Relaxed point defects in Lu2HgO4 (C2/m)

Each is one defect in a periodic cell, named by the atoms that it adds and removes. Nearby atoms may have rearranged, and its site needn't be the most stable one. Unless it was free, the lattice is the bulk crystal's, which may come from another functional.

One Lu vacancy (Hg10Lu19O40, charge -3), relaxed in r2SCAN:
69
Lattice="-5.4831 0 8.3467 -6.7156 8.7603 -0.0037 -6.7156 -8.7603 -0.0037" pbc="T T T"
O -11.18 -2.2 0.253
O -11.178 2.197 0.255
O -4.255 -3.418 0.408
O -4.272 0 0.436
O -4.253 3.416 0.408
Hg -6.045 -3.519 1.32
Hg -6.084 -0.007 1.343
Hg -6.044 3.504 1.318
Hg -12.757 -1.721 1.377
Hg -12.75 1.701 1.383
Lu -9.914 -3.452 1.609
Lu -9.911 3.453 1.608
Lu -3.217 -1.755 1.663
Lu -3.215 1.752 1.663
O -7.771 -3.518 2.333
O -7.769 3.518 2.332
O -7.801 -7.046 2.399
O -7.803 7.045 2.399
O -7.708 0 2.473
O -9.735 -5.233 2.876
O -3.046 -0.001 2.896
O -9.735 5.232 2.877
O -9.752 -1.911 2.988
O -9.751 1.914 2.99
O -5.237 -1.786 3.192
O -5.236 1.786 3.192
O -12.088 -3.512 3.264
O -12.09 3.51 3.268
O -12.201 0 3.43
Lu -7.731 -1.738 3.816
Lu -7.728 1.735 3.818
Lu -7.657 -5.258 3.863
Lu -14.397 0.001 3.907
Lu -7.657 5.257 3.864
Lu -11.237 -1.717 4.45
Lu -11.249 -5.239 4.452
Lu -4.573 -0.001 4.454
Lu -11.236 1.717 4.451
Lu -11.249 5.239 4.452
O -6.936 -3.501 5.133
O -6.934 3.499 5.131
O -13.712 -1.79 5.182
O -6.902 -0.002 5.169
O -13.714 1.789 5.184
O -9.188 -5.24 5.43
O -15.974 -0.001 5.422
O -9.187 5.238 5.43
O -9.146 -1.722 5.486
O -9.146 1.72 5.486
O -11.107 -6.999 5.915
O -11.061 -3.478 5.947
O -11.06 3.478 5.948
O -11.107 6.996 5.914
O -11.077 -0.001 6.034
Lu -8.93 -3.501 6.678
Lu -15.682 -1.743 6.706
Lu -8.931 0 6.724
Lu -15.681 1.742 6.706
Lu -8.93 3.5 6.679
Hg -12.778 -3.49 6.976
Hg -6.077 -1.754 6.998
Hg -12.85 0.004 7.009
Hg -6.075 1.763 7.001
Hg -12.778 3.498 6.975
O -14.691 -0.002 7.791
O -14.564 -3.547 7.88
O -7.854 -1.75 7.941
O -7.854 1.744 7.941
O -14.566 3.543 7.879

One Lu vacancy (Hg10Lu19O40, charge -2, atomic moments summing to 0.9 μB), loosely relaxed in r2SCAN:
69
Lattice="-5.4831 0 8.3467 -6.7156 8.7603 -0.0037 -6.7156 -8.7603 -0.0037" pbc="T T T"
O -11.173 -2.195 0.256
O -11.163 2.18 0.267
O -4.249 -3.423 0.412
O -4.285 -0.002 0.447
O -4.252 3.416 0.41
Hg -6.042 -3.525 1.317
Hg -6.09 -0.007 1.35
Hg -6.043 3.51 1.317
Hg -12.757 -1.725 1.369
Hg -12.749 1.699 1.376
Lu -9.911 -3.466 1.599
Lu -9.909 3.466 1.597
Lu -3.211 -1.755 1.661
Lu -3.21 1.753 1.661
O -7.77 -3.524 2.332
O -7.771 3.523 2.333
O -7.795 -7.048 2.396
O -7.797 7.046 2.398
O -7.733 0.002 2.48
O -9.738 -5.239 2.877
O -3.045 -0.001 2.906
O -9.739 5.236 2.881
O -9.745 -1.903 2.975
O -9.742 1.901 2.98
O -5.261 -1.773 3.182
O -5.259 1.773 3.185
O -12.079 -3.503 3.27
O -12.078 3.499 3.274
O -12.193 0 3.44
Lu -7.728 -1.767 3.832
Lu -7.719 1.765 3.838
Lu -7.657 -5.265 3.863
Lu -14.393 -0.001 3.907
Lu -7.657 5.265 3.863
Lu -11.249 -5.238 4.452
Lu -11.234 -1.719 4.454
Lu -4.567 0.001 4.459
Lu -11.24 1.718 4.459
Lu -11.251 5.24 4.455
O -6.939 -3.501 5.129
O -6.895 0.001 5.116
O -6.934 3.502 5.128
O -13.709 -1.787 5.19
O -13.709 1.784 5.19
O -9.187 -5.241 5.428
O -15.96 0 5.438
O -9.187 5.24 5.428
O -9.149 -1.719 5.482
O -9.15 1.723 5.48
O -11.11 -6.996 5.915
O -11.06 -3.481 5.948
O -11.06 3.483 5.948
O -11.113 6.997 5.911
O -11.083 0.001 6.043
Lu -8.931 -3.501 6.678
Lu -15.684 -1.756 6.704
Lu -8.945 0.001 6.726
Lu -15.681 1.755 6.704
Lu -8.931 3.503 6.681
Hg -12.775 -3.492 6.978
Hg -6.08 -1.746 6.998
Hg -12.855 0.002 7.003
Hg -6.076 1.758 7.004
Hg -12.776 3.502 6.977
O -14.691 -0.001 7.797
O -14.564 -3.546 7.876
O -7.86 -1.735 7.934
O -7.859 1.732 7.933
O -14.565 3.542 7.874

One Hg vacancy (Hg9Lu20O40, charge -1, atomic moments summing to 0.9 μB), relaxed in r2SCAN:
69
Lattice="-5.4831 0 8.3467 -6.7156 8.7603 -0.0037 -6.7156 -8.7603 -0.0037" pbc="T T T"
O -4.303 -3.537 0.42
O -10.937 -1.681 0.41
O -4.644 0 0.435
O -10.938 1.683 0.411
O -4.304 3.542 0.421
Hg -6.101 -3.497 1.33
Hg -12.765 -1.699 1.319
Hg -12.766 1.691 1.321
Hg -6.099 3.491 1.336
Lu -9.784 0.001 1.584
Lu -9.968 -3.481 1.662
Lu -3.362 -1.744 1.673
Lu -3.36 1.746 1.674
Lu -9.97 3.48 1.665
O -7.81 -7.006 2.322
O -7.682 0.004 2.257
O -7.81 7.01 2.321
O -7.829 -3.478 2.35
O -7.83 3.477 2.353
O -9.741 -5.253 2.889
O -9.749 -1.709 2.907
O -3.03 0.002 2.88
O -9.751 1.71 2.908
O -9.74 5.257 2.888
O -11.99 -3.488 3.214
O -5.235 -1.806 3.226
O -5.238 1.809 3.228
O -11.984 3.491 3.214
O -12.089 0.002 3.305
Lu -7.661 -5.258 3.841
Lu -7.616 -1.707 3.801
Lu -7.613 1.708 3.802
Lu -7.661 5.259 3.838
Lu -14.35 0.001 3.879
Lu -4.565 0.001 4.45
Lu -11.253 -5.258 4.491
Lu -11.302 -1.705 4.529
Lu -11.3 1.708 4.531
Lu -11.253 5.26 4.489
O -6.826 0 5.026
O -6.93 -3.49 5.117
O -13.677 -1.807 5.102
O -13.68 1.808 5.104
O -6.922 3.49 5.116
O -9.174 -5.254 5.441
O -9.165 -1.707 5.423
O -9.166 1.711 5.424
O -9.172 5.255 5.44
O -15.885 0 5.45
O -11.104 -7.008 6.008
O -11.084 -3.475 5.977
O -11.085 3.48 5.98
O -11.104 7.008 6.007
O -11.234 -0.002 6.076
Lu -8.944 -3.478 6.665
Lu -15.556 -1.745 6.655
Lu -9.131 0.001 6.749
Lu -15.554 1.746 6.655
Lu -8.947 3.482 6.668
Hg -12.815 -3.489 6.994
Hg -6.148 -1.69 7.009
Hg -6.148 1.702 7.01
Hg -12.813 3.499 7.001
O -14.611 -3.54 7.908
O -7.975 -1.682 7.919
O -14.266 0.002 7.896
O -7.976 1.685 7.92
O -14.611 3.538 7.91
Hg -12.195 0.005 8.34

One interstitial O atom (Hg10Lu20O41, charge -1, atomic moments summing to 0.9 μB), relaxed in r2SCAN:
71
Lattice="-5.4831 0 8.3467 -6.7156 8.7603 -0.0037 -6.7156 -8.7603 -0.0037" pbc="T T T"
O -4.87 5.737 0.141
O -11.475 -0.655 0.155
O -4.282 -0.036 0.45
O -10.949 1.964 0.446
O -4.244 3.247 0.438
O -4.298 -3.521 0.457
Hg -12.936 -1.549 1.295
Hg -12.752 1.785 1.347
Hg -6.048 3.466 1.337
Hg -6.107 -3.575 1.361
Hg -6.088 0.013 1.357
Lu -3.166 1.669 1.648
Lu -9.877 3.539 1.645
Lu -10.032 -3.633 1.692
Lu -3.273 -1.784 1.69
Lu -9.981 0.092 1.671
O -7.767 -7.086 2.384
O -7.839 -3.574 2.388
O -7.82 0.019 2.387
O -7.766 3.528 2.386
O -7.869 6.944 2.431
O -9.798 -1.767 2.741
O -9.733 -5.365 2.935
O -3.031 -0.035 2.948
O -9.721 1.811 2.94
O -9.755 5.235 2.949
O -11.928 -3.585 3.228
O -5.295 -1.777 3.18
O -11.951 0.035 3.241
O -5.329 1.713 3.298
O -12.049 3.477 3.287
Lu -7.668 -1.785 3.81
Lu -7.648 -5.309 3.892
Lu -14.368 -0.056 3.917
Lu -7.632 1.749 3.898
Lu -7.639 5.248 3.911
Lu -11.255 -1.781 4.426
Lu -11.251 -5.304 4.514
Lu -4.54 -0.037 4.502
Lu -11.241 1.74 4.511
Lu -11.262 5.228 4.494
O -13.468 -1.782 5.029
O -6.93 -3.527 5.11
O -6.948 -0.041 5.128
O -13.649 1.704 5.18
O -6.911 3.491 5.18
O -9.174 -1.792 5.373
O -9.166 -5.302 5.474
O -15.873 -0.098 5.489
O -9.158 1.741 5.474
O -9.156 5.275 5.487
O -11.188 6.972 5.905
O -11.055 -7.065 5.988
O -11.095 -3.525 5.991
O -11.077 -0.039 5.981
O -11.06 3.49 5.981
Lu -8.978 -3.531 6.691
Lu -8.952 -0.037 6.678
Lu -15.648 1.685 6.716
Lu -8.936 3.502 6.719
Lu -15.897 -1.798 6.904
Hg -12.826 -3.461 7.02
Hg -6.169 -1.805 6.979
Hg -12.806 -0.079 7.01
Hg -6.051 1.678 7.027
Hg -12.774 3.531 7.016
O -7.954 -1.792 7.92
O -7.846 1.666 7.913
O -14.566 3.542 7.907
O -14.608 -3.475 7.96
O -14.582 -0.065 7.951

One interstitial Lu atom (Hg10Lu21O40, charge +3), loosely relaxed in r2SCAN:
71
Lattice="-5.4831 0 8.3467 -6.7156 8.7603 -0.0037 -6.7156 -8.7603 -0.0037" pbc="T T T"
O -4.21 -3.458 0.43
O -11.015 -1.683 0.393
O -4.305 -0.073 0.397
O -10.924 1.71 0.425
O -4.426 3.508 0.385
Lu -8.145 -5.26 0.971
Hg -12.838 -1.649 1.275
Hg -6.129 -0.118 1.279
Hg -6.212 3.499 1.286
Hg -5.949 -3.319 1.415
Hg -12.663 1.559 1.405
Lu -3.137 -1.768 1.615
Lu -9.854 0.014 1.613
Lu -9.956 3.505 1.648
Lu -10.327 -3.361 1.727
Lu -3.618 1.605 1.731
O -7.753 -6.941 2.322
O -7.761 -3.576 2.322
O -7.784 -0.005 2.386
O -7.857 3.505 2.392
O -7.781 7.014 2.384
O -9.628 -5.261 2.621
O -9.733 -1.731 2.908
O -3.019 -0.023 2.911
O -9.728 1.736 2.909
O -9.728 5.274 2.91
O -11.952 -3.497 3.191
O -5.331 -1.771 3.234
O -12.042 0.018 3.226
O -5.238 1.744 3.194
O -11.998 3.506 3.197
Lu -7.653 -1.753 3.873
Lu -14.367 0.002 3.867
Lu -7.648 1.758 3.86
Lu -7.648 5.249 3.86
Lu -7.552 -5.256 4.014
Lu -11.261 -5.259 4.481
Lu -11.244 -1.706 4.512
Lu -4.529 -0.043 4.517
Lu -11.221 1.755 4.475
Lu -11.219 5.255 4.475
O -6.926 -3.495 5.144
O -13.608 -1.763 5.149
O -13.638 1.743 5.137
O -6.788 3.504 5.069
O -6.892 0.012 5.152
O -9.207 -5.256 5.377
O -9.165 -1.738 5.437
O -15.879 -0.012 5.431
O -9.116 1.764 5.464
O -9.116 5.245 5.464
O -11.093 -3.481 5.948
O -11.134 3.505 5.931
O -11.097 -7.033 5.951
O -11.057 0.032 5.955
O -11.054 6.978 5.955
Lu -8.952 -3.5 6.679
Lu -15.648 -1.726 6.668
Lu -8.937 -0.022 6.673
Lu -15.671 1.75 6.675
Lu -9.078 3.505 6.683
Hg -12.843 -3.444 6.935
Hg -6.134 1.696 6.936
Hg -6.066 -1.774 6.974
Hg -12.785 0.038 6.97
Hg -12.839 3.51 6.993
O -7.856 -1.725 7.879
O -14.573 -0.025 7.876
O -14.644 3.504 7.88
O -14.572 -3.717 8.031
O -7.866 1.957 8.038

One interstitial Lu atom (Hg10Lu21O40, charge +2, atomic moments summing to 0.8 μB), loosely relaxed in r2SCAN:
71
Lattice="-5.4831 0 8.3467 -6.7156 8.7603 -0.0037 -6.7156 -8.7603 -0.0037" pbc="T T T"
O -4.173 -3.459 0.425
O -11.015 -1.68 0.395
O -4.307 -0.081 0.397
O -10.892 1.706 0.42
O -4.459 3.511 0.391
Lu -8.164 -5.261 0.941
Hg -12.84 -1.641 1.281
Hg -6.134 -0.132 1.281
Hg -6.244 3.503 1.294
Hg -5.973 -3.312 1.379
Hg -12.685 1.556 1.367
Lu -3.14 -1.768 1.61
Lu -9.859 0.016 1.61
Lu -9.977 3.506 1.649
Lu -10.323 -3.372 1.736
Lu -3.623 1.614 1.735
O -7.79 -6.928 2.34
O -7.809 -3.591 2.342
O -7.791 -0.006 2.394
O -7.882 3.507 2.415
O -7.787 7.015 2.391
O -9.681 -5.266 2.671
O -9.745 -1.725 2.913
O -3.03 -0.024 2.913
O -9.73 1.731 2.913
O -9.73 5.283 2.915
O -11.974 -3.485 3.181
O -5.345 -1.771 3.231
O -12.053 0.02 3.223
O -5.264 1.733 3.185
O -11.991 3.507 3.187
Lu -7.654 -1.761 3.864
Lu -14.367 0.009 3.858
Lu -7.638 1.759 3.868
Lu -7.638 5.251 3.87
Lu -7.556 -5.255 3.997
Lu -11.241 -5.258 4.48
Lu -11.242 -1.709 4.517
Lu -4.525 -0.042 4.521
Lu -11.226 1.754 4.465
Lu -11.225 5.255 4.468
O -6.914 -3.494 5.142
O -13.628 1.741 5.136
O -6.786 3.504 5.07
O -13.6 -1.763 5.159
O -6.883 0.012 5.163
O -9.178 -5.255 5.387
O -9.147 -1.723 5.439
O -15.861 -0.029 5.433
O -9.115 1.767 5.461
O -9.115 5.242 5.462
O -11.051 -7.03 5.901
O -11.05 -3.481 5.901
O -11.044 0.035 5.948
O -11.129 3.504 5.916
O -11.041 6.974 5.949
Lu -8.939 -3.495 6.677
Lu -15.631 -1.741 6.674
Lu -8.92 -0.009 6.678
Lu -15.657 1.744 6.671
Lu -9.081 3.505 6.69
Hg -12.802 -3.462 6.964
Hg -6.053 -1.758 6.973
Hg -12.772 0.023 6.967
Hg -6.097 1.712 6.96
Hg -12.831 3.509 6.986
O -7.84 -1.702 7.884
O -14.558 -0.044 7.882
O -14.631 3.503 7.887
O -14.621 -3.726 8.044
O -7.918 1.969 8.052

O in place of one Lu atom (Hg10Lu19O41, charge +1, atomic moments summing to 1.8 μB), loosely relaxed in r2SCAN:
70
Lattice="-5.4831 0 8.3467 -6.7156 8.7603 -0.0037 -6.7156 -8.7603 -0.0037" pbc="T T T"
O -11.166 -2.147 0.276
O -11.163 2.139 0.278
O -4.17 -0.001 0.412
O -4.344 -3.436 0.485
O -4.345 3.431 0.486
Hg -12.794 -1.712 1.331
Hg -5.976 -0.007 1.305
Hg -12.788 1.692 1.333
Hg -6.171 -3.395 1.361
Hg -6.171 3.382 1.363
Lu -10.035 -3.513 1.601
Lu -10.036 3.51 1.6
Lu -3.188 -1.739 1.656
Lu -3.187 1.735 1.656
O -10.022 -0.002 1.937
O -7.783 -7.047 2.401
O -7.932 -3.335 2.39
O -7.934 3.334 2.391
O -7.785 7.043 2.402
O -7.547 0.003 2.499
O -9.897 -1.144 2.694
O -9.897 1.138 2.694
O -9.692 -5.259 2.862
O -9.695 5.257 2.862
O -3.013 -0.002 2.996
O -11.784 -3.397 3.175
O -5.213 -1.762 3.246
O -5.209 1.762 3.248
O -11.784 3.394 3.176
O -12.222 0 3.509
Lu -7.676 -5.222 3.845
Lu -7.678 5.219 3.846
Lu -7.474 -1.709 3.884
Lu -14.351 -0.001 3.906
Lu -7.47 1.709 3.887
Lu -11.206 -5.214 4.454
Lu -4.521 -0.001 4.523
Lu -11.208 5.213 4.453
Lu -11.372 -1.699 4.554
Lu -11.374 1.697 4.558
O -6.785 -3.527 5.026
O -6.785 3.526 5.027
O -13.644 -1.842 5.169
O -6.861 -0.001 5.24
O -13.647 1.84 5.17
O -9.181 -1.76 5.266
O -9.181 1.76 5.266
O -9.157 -5.157 5.411
O -9.158 5.155 5.412
O -15.825 -0.002 5.53
O -11.064 -6.983 5.932
O -11.066 6.981 5.93
O -11.122 -3.461 6.01
O -11.123 3.46 6.012
O -11.079 -0.002 6.115
Lu -8.901 0 6.625
Lu -9.035 -3.433 6.712
Lu -15.716 -1.89 6.714
Lu -15.713 1.887 6.713
Lu -9.036 3.431 6.714
Hg -12.848 -3.591 7.015
Hg -6.059 -1.813 7.007
Hg -12.871 0.001 7.028
Hg -6.057 1.822 7.011
Hg -12.847 3.602 7.018
O -14.791 -0.002 7.65
O -14.655 -3.641 7.89
O -7.9 -1.765 7.852
O -7.899 1.762 7.852
O -14.655 3.637 7.89

O in place of one Lu atom (Hg10Lu19O41, charge -1), loosely relaxed in r2SCAN:
70
Lattice="-5.4831 0 8.3467 -6.7156 8.7603 -0.0037 -6.7156 -8.7603 -0.0037" pbc="T T T"
O -4.281 -3.477 0.428
O -10.967 -1.753 0.441
O -10.965 1.753 0.439
O -4.283 3.481 0.428
O -4.224 0 0.532
Hg -6.087 -3.543 1.345
Hg -12.786 -1.709 1.344
Hg -6.097 -0.005 1.303
Hg -12.785 1.698 1.338
Hg -6.089 3.532 1.343
Lu -3.188 -1.822 1.602
Lu -3.191 1.823 1.598
Lu -9.944 -3.507 1.65
Lu -9.976 -0.001 1.676
Lu -9.944 3.507 1.65
O -7.855 -6.728 2.134
O -7.856 6.732 2.147
O -7.821 0.001 2.339
O -7.813 -3.535 2.374
O -7.813 3.536 2.374
O -9.81 -5.254 2.919
O -9.714 -1.802 2.904
O -9.714 1.803 2.903
O -9.811 5.254 2.92
O -3.003 0.006 2.98
O -11.726 0 3.131
O -5.331 -1.723 3.247
O -5.335 1.727 3.25
O -12.026 3.496 3.249
O -12.024 -3.495 3.25
Lu -7.691 -1.786 3.844
Lu -7.692 1.784 3.843
Lu -7.647 -5.343 3.868
O -15.293 0.053 3.911
Lu -7.648 5.338 3.872
Lu -11.278 -5.254 4.497
Lu -11.285 -1.73 4.47
Lu -4.766 0.001 4.512
Lu -11.286 1.729 4.47
Lu -11.279 5.254 4.498
O -6.935 -3.491 5.134
O -6.944 -0.001 5.121
O -6.937 3.49 5.134
O -15.948 -0.004 5.221
O -9.198 -5.251 5.422
O -13.599 -1.936 5.361
O -9.194 -1.74 5.425
O -9.195 1.736 5.424
O -13.59 1.935 5.359
O -9.201 5.247 5.423
O -11.063 -7.064 6.004
O -11.071 -3.527 5.989
O -11.096 -0.003 5.99
O -11.072 3.524 5.989
O -11.061 7.067 6.004
Lu -8.953 -3.5 6.659
Lu -15.591 -1.808 6.671
Lu -8.973 -0.001 6.686
Lu -15.594 1.804 6.673
Lu -8.956 3.498 6.659
Hg -12.889 0.002 6.899
Hg -12.804 -3.533 7.02
Hg -6.082 -1.776 7.03
Hg -6.087 1.785 7.027
Hg -12.805 3.539 7.019
O -14.705 -0.002 7.801
O -14.635 -3.537 7.907
O -7.923 -1.744 7.855
O -7.926 1.741 7.852
O -14.636 3.533 7.907

O in place of one Lu atom (Hg10Lu19O41, charge -3), loosely relaxed in r2SCAN:
70
Lattice="-5.4831 0 8.3467 -6.7156 8.7603 -0.0037 -6.7156 -8.7603 -0.0037" pbc="T T T"
O -11.182 2.26 0.205
O -11.145 -2.172 0.284
O -4.201 -3.373 0.367
O -4.31 0.006 0.441
O -4.248 3.444 0.377
Hg -6 -3.468 1.252
Hg -12.742 1.737 1.325
Hg -6.044 3.511 1.296
Hg -12.741 -1.696 1.39
Hg -6.118 0.004 1.358
Lu -9.905 -3.533 1.554
Lu -3.198 -1.736 1.645
Lu -3.196 1.711 1.595
Lu -9.908 3.487 1.569
O -7.736 -3.473 2.224
O -7.778 3.54 2.302
O -7.773 -7.061 2.352
O -7.803 7.071 2.393
O -7.756 -0.009 2.471
O -9.72 -5.354 2.795
O -9.788 -1.748 2.926
O -3.048 0.012 2.886
O -9.764 1.939 2.945
O -9.751 5.257 2.86
O -12.172 -3.476 3.237
O -5.28 -1.75 3.215
O -5.284 1.821 3.178
O -12.104 3.548 3.246
O -12.185 0.004 3.429
O -9.623 -3.045 3.698
Lu -7.668 -5.205 3.803
Lu -7.734 1.759 3.789
Lu -7.674 5.277 3.844
Lu -7.658 -1.723 3.864
Lu -14.386 0.035 3.894
Lu -11.201 -5.16 4.381
Lu -4.57 0.052 4.446
Lu -11.245 1.75 4.413
Lu -11.259 5.277 4.444
Lu -11.312 -1.701 4.543
O -6.908 -3.462 5.132
O -6.85 0.041 5.133
O -13.725 1.837 5.14
O -6.986 3.532 5.131
O -13.667 -1.764 5.183
O -9.172 -5.18 5.382
O -15.961 0.032 5.408
O -9.163 1.745 5.447
O -9.2 5.305 5.416
O -9.13 -1.57 5.52
O -11.091 -6.918 5.857
O -11.059 3.508 5.915
O -11.101 7.047 5.924
O -11.073 -3.46 5.984
O -11.12 0.052 6.057
Lu -8.914 -3.427 6.613
Lu -8.929 3.539 6.619
Lu -15.689 -1.697 6.713
Lu -15.68 1.802 6.657
Lu -8.966 0.083 6.753
Hg -6.065 1.815 6.938
Hg -12.774 3.537 6.946
Hg -12.795 -3.504 6.981
Hg -6.06 -1.671 7.018
Hg -12.888 0.079 7.032
O -14.73 0.062 7.8
O -14.565 3.597 7.836
O -14.589 -3.541 7.85
O -7.838 -1.66 7.944
O -7.839 1.79 7.897

O in place of one Lu atom (Hg10Lu19O41, charge -5), loosely relaxed in r2SCAN:
70
Lattice="-5.4831 0 8.3467 -6.7156 8.7603 -0.0037 -6.7156 -8.7603 -0.0037" pbc="T T T"
O -4.355 -0.009 0.268
O -4.342 -3.328 0.439
O -4.145 3.46 0.403
O -10.967 -1.798 0.451
O -11.126 1.421 0.458
Hg -6.329 4.216 0.965
Hg -6.118 -0.033 1.204
Hg -6.107 -3.564 1.391
Hg -12.785 -1.564 1.386
Hg -12.887 1.583 1.393
Lu -9.97 -3.614 1.648
Lu -3.182 -1.71 1.607
Lu -3.3 1.776 1.601
Lu -9.908 -0.075 1.66
Lu -9.912 3.54 1.731
O -7.93 -6.763 2.179
O -7.758 -0.075 2.349
O -7.843 6.92 2.26
O -7.829 -3.67 2.434
O -7.838 3.578 2.536
O -3.338 0.01 2.761
O -9.623 1.726 2.807
O -9.663 -1.865 2.888
O -9.761 5.361 2.917
O -9.837 -5.308 2.958
O -11.835 3.503 3.045
O -11.663 -0.049 3.111
O -12.001 -3.503 3.176
O -5.417 -1.824 3.266
O -5.398 1.757 3.275
Lu -7.593 1.797 3.774
Lu -7.701 -5.443 3.915
Lu -7.638 -1.854 3.862
Lu -7.627 5.371 3.856
Lu -4.65 -0.039 4.393
Lu -11.121 1.758 4.434
Lu -11.317 -5.279 4.481
Lu -11.238 -1.758 4.458
Lu -11.198 5.219 4.494
O -6.886 -3.565 5.132
O -6.92 -0.082 5.122
O -14.945 0.725 5.06
O -6.879 3.503 5.2
O -13.415 -1.952 5.317
O -13.14 2.193 5.26
O -9.19 -5.281 5.449
O -9.168 -1.835 5.425
O -16.093 -0.176 5.42
O -9.05 1.688 5.383
O -9.073 5.304 5.451
O -10.82 3.503 5.763
O -11.114 -7.018 5.948
O -11.041 -0.001 5.873
O -11.041 -3.574 5.981
O -11.049 6.963 5.983
Lu -8.926 -0.053 6.609
Lu -8.961 -3.574 6.74
Lu -15.6 -1.799 6.746
Hg -12.915 0.106 6.7
Lu -8.894 3.475 6.659
Lu -15.769 1.752 6.779
Hg -12.758 -3.504 7.033
Hg -6.107 1.674 6.993
Hg -12.776 3.617 6.968
Hg -12.763 6.892 7.038
O -14.613 -0.009 7.847
O -7.895 -1.762 7.861
O -7.903 1.592 7.871
O -14.556 -3.477 7.959
O -14.957 3.423 7.966

O in place of one Lu atom (Hg10Lu19O41, charge +2, atomic moments summing to 0.9 μB), loosely relaxed in r2SCAN:
70
Lattice="-5.4831 0 8.3467 -6.7156 8.7603 -0.0037 -6.7156 -8.7603 -0.0037" pbc="T T T"
O -11.184 -2.175 0.283
O -11.179 2.164 0.287
O -4.207 0 0.425
O -4.342 -3.435 0.477
O -4.341 3.43 0.478
Hg -12.82 -1.76 1.315
Hg -6.017 -0.008 1.318
Hg -12.815 1.743 1.317
Hg -6.169 -3.386 1.352
Hg -6.167 3.373 1.352
Lu -10.035 -3.534 1.596
Lu -3.208 -1.738 1.65
Lu -3.207 1.733 1.65
Lu -10.033 3.531 1.596
O -9.902 0.005 1.973
O -7.793 -7.057 2.388
O -7.927 -3.327 2.385
O -7.926 3.326 2.384
O -7.794 7.053 2.39
O -7.608 -0.001 2.503
O -10.047 -1.115 2.691
O -10.031 1.126 2.7
O -9.686 -5.266 2.858
O -9.685 5.262 2.858
O -3.019 -0.002 3
O -11.774 -3.401 3.189
O -5.208 -1.761 3.237
O -5.208 1.76 3.238
O -11.777 3.402 3.188
O -12.235 0.005 3.555
Lu -7.662 -5.224 3.829
Lu -7.663 5.219 3.835
Lu -7.444 -1.722 3.898
Lu -14.413 -0.005 3.881
Lu -7.445 1.719 3.898
Lu -11.191 -5.224 4.452
Lu -4.534 0 4.532
Lu -11.191 5.222 4.452
Lu -11.34 -1.737 4.596
Lu -11.337 1.74 4.596
O -6.774 -3.535 5.031
O -6.776 3.531 5.032
O -13.606 -1.809 5.127
O -13.604 1.803 5.124
O -6.836 -0.001 5.221
O -9.168 -1.763 5.256
O -9.167 1.763 5.259
O -9.127 -5.185 5.408
O -9.131 5.18 5.409
O -15.814 -0.001 5.554
O -11.071 -6.98 5.935
O -11.072 6.979 5.933
O -11.105 -3.479 6.018
O -11.106 3.477 6.021
O -11.068 -0.001 6.112
Lu -8.903 0 6.64
Lu -9.01 -3.451 6.708
Lu -15.731 -1.874 6.735
Lu -15.73 1.87 6.736
Lu -9.011 3.449 6.711
Hg -12.84 -3.588 7.015
Hg -6.07 -1.811 7.002
Hg -12.863 0 7.017
Hg -6.069 1.819 7.004
Hg -12.84 3.595 7.016
O -14.771 -0.002 7.646
O -7.911 -1.759 7.845
O -7.909 1.755 7.847
O -14.643 -3.626 7.891
O -14.644 3.623 7.89

O in place of one Lu atom (Hg10Lu19O41, charge -2, atomic moments summing to 0.9 μB), loosely relaxed in r2SCAN:
70
Lattice="-5.4831 0 8.3467 -6.7156 8.7603 -0.0037 -6.7156 -8.7603 -0.0037" pbc="T T T"
O -11.168 2.241 0.221
O -11.138 -2.17 0.287
O -4.2 -3.379 0.372
O -4.308 0.014 0.449
O -4.243 3.445 0.382
Hg -6 -3.474 1.252
Hg -12.744 1.734 1.326
Hg -6.043 3.518 1.297
Hg -12.746 -1.708 1.378
Hg -6.115 0.014 1.355
Lu -9.899 -3.544 1.525
Lu -3.194 -1.735 1.644
Lu -3.196 1.716 1.601
Lu -9.905 3.496 1.563
O -7.737 -3.472 2.229
O -7.779 3.539 2.305
O -7.776 -7.054 2.353
O -7.799 7.076 2.389
O -7.765 0.004 2.466
O -9.723 -5.334 2.806
O -9.79 -1.756 2.915
O -3.05 0.014 2.895
O -9.758 1.926 2.947
O -9.752 5.258 2.86
O -12.169 -3.474 3.245
O -5.294 -1.74 3.21
O -5.294 1.813 3.174
O -12.091 3.536 3.254
O -12.186 0.013 3.436
O -9.634 -3.03 3.703
Lu -7.66 -5.211 3.805
Lu -7.72 1.773 3.807
Lu -7.676 5.283 3.842
Lu -7.64 -1.724 3.857
Lu -14.389 0.036 3.891
Lu -11.213 -5.167 4.393
Lu -11.252 1.749 4.426
Lu -11.255 5.276 4.445
Lu -11.332 -1.698 4.547
Lu -4.566 0.053 4.453
O -6.909 -3.458 5.12
O -6.846 0.041 5.105
O -13.719 1.834 5.148
O -6.981 3.531 5.126
O -13.664 -1.759 5.183
O -9.169 -5.18 5.379
O -15.946 0.033 5.424
O -9.167 1.745 5.442
O -9.199 5.302 5.414
O -9.128 -1.576 5.5
O -11.092 -6.918 5.866
O -11.059 3.509 5.918
O -11.105 7.046 5.921
O -11.067 -3.459 5.982
O -11.125 0.047 6.065
Lu -8.911 -3.43 6.62
Lu -8.931 3.537 6.621
Lu -15.696 -1.712 6.707
Lu -8.976 0.08 6.749
Lu -15.68 1.814 6.661
Hg -6.068 1.806 6.946
Hg -12.789 -3.505 6.979
Hg -6.065 -1.669 7.014
Hg -12.895 0.077 7.025
Hg -12.772 3.542 6.95
O -14.585 -3.541 7.839
O -14.733 0.06 7.802
O -14.566 3.594 7.832
O -7.848 -1.656 7.931
O -7.848 1.774 7.892
